Relaxed surfaces of RhPd2As6 (Pbca)

Miller indices refer to the conventional cell with roughly a = 6.0 Å, b = 6.0 Å, c = 17.9 Å. A slab's termination, or an adsorbate's site, needn't be the most stable one. Unless it was free, the lattice is the bulk crystal's, which may come from another functional.

A (001) slab (24 As, 8 Pd and 4 Rh atoms), relaxed in RPBE:
36
Lattice="6.0841 0 0 0 6.0892 0 0 0 30.9635" pbc="T T F"
As 2.259 2.257 7.255
As 0.783 5.301 7.255
Pd 3.023 0.016 8.04
Pd 0.019 3.06 8.04
As 5.439 0.682 8.583
As 3.687 3.727 8.583
As 2.287 0.775 10.346
As 0.755 3.82 10.346
Rh 6.073 0.009 10.922
Rh 3.053 3.054 10.922
As 5.334 2.307 11.587
As 3.793 5.352 11.587
As 2.349 2.362 13.221
As 0.693 5.406 13.221
Pd 3.034 0.01 13.945
Pd 0.008 3.054 13.945
As 5.371 0.715 14.668
As 3.755 3.759 14.668
As 2.329 0.715 16.296
As 0.713 3.759 16.296
Pd 6.076 0.01 17.019
Pd 3.05 3.054 17.019
As 5.391 2.362 17.743
As 3.735 5.406 17.743
As 2.292 2.307 19.377
As 0.75 5.352 19.377
Rh 3.031 0.009 20.042
Rh 0.011 3.054 20.042
As 5.329 0.775 20.617
As 3.797 3.82 20.617
As 2.397 0.682 22.381
As 0.645 3.727 22.381
Pd 6.065 0.016 22.923
Pd 3.061 3.06 22.923
As 5.301 2.257 23.709
As 3.825 5.301 23.709

A (001) slab with H added as an adsorbate (24 As, 1 H, 8 Pd and 4 Rh atoms), relaxed in RPBE with the first 28 atoms held:
37
Lattice="6.0841 0 0 0 6.0892 0 0 0 30.9635" pbc="T T F"
As 2.259 2.257 6.005
As 0.783 5.301 6.005
Pd 3.023 0.016 6.79
Pd 0.019 3.06 6.79
As 5.439 0.682 7.333
As 3.687 3.727 7.333
As 2.287 0.775 9.096
As 0.755 3.82 9.096
Rh 6.073 0.009 9.672
Rh 3.053 3.054 9.672
As 5.334 2.307 10.337
As 3.793 5.352 10.337
As 2.349 2.362 11.971
As 0.693 5.406 11.971
Pd 3.034 0.01 12.695
Pd 0.008 3.054 12.695
As 5.371 0.715 13.418
As 3.755 3.759 13.418
As 2.329 0.715 15.046
As 0.713 3.759 15.046
Pd 6.076 0.01 15.769
Pd 3.05 3.054 15.769
As 5.391 2.362 16.493
As 3.735 5.406 16.493
As 2.292 2.307 18.127
As 0.75 5.352 18.127
Rh 3.031 0.009 18.792
Rh 0.011 3.054 18.792
As 3.79 3.82 19.329
As 5.333 0.781 19.358
As 2.327 0.71 21.084
As 0.676 3.696 21.14
Pd 3.069 3.013 21.683
Pd 0.012 6.088 21.697
As 3.815 5.287 22.335
As 5.324 2.226 22.483
H 3.517 5.516 23.831

A (001) slab with H added as an adsorbate (24 As, 1 H, 8 Pd and 4 Rh atoms), relaxed in RPBE with the first 28 atoms held:
37
Lattice="6.0841 0 0 0 6.0892 0 0 0 30.9635" pbc="T T F"
As 2.259 2.257 6.005
As 0.783 5.301 6.005
Pd 3.023 0.016 6.79
Pd 0.019 3.06 6.79
As 5.439 0.682 7.333
As 3.687 3.727 7.333
As 2.287 0.775 9.096
As 0.755 3.82 9.096
Rh 6.073 0.009 9.672
Rh 3.053 3.054 9.672
As 5.334 2.307 10.337
As 3.793 5.352 10.337
As 2.349 2.362 11.971
As 0.693 5.406 11.971
Pd 3.034 0.01 12.695
Pd 0.008 3.054 12.695
As 5.371 0.715 13.418
As 3.755 3.759 13.418
As 2.329 0.715 15.046
As 0.713 3.759 15.046
Pd 6.076 0.01 15.769
Pd 3.05 3.054 15.769
As 5.391 2.362 16.493
As 3.735 5.406 16.493
As 2.292 2.307 18.127
As 0.75 5.352 18.127
Rh 3.031 0.009 18.792
Rh 0.011 3.054 18.792
As 5.332 0.787 19.366
As 3.776 3.806 19.387
As 2.37 0.628 21.095
As 0.639 3.74 21.119
Pd -0.001 0.051 21.688
Pd 2.996 2.996 21.704
As 5.272 2.307 22.441
H 4.737 5.637 22.84
As 3.173 5.171 22.853
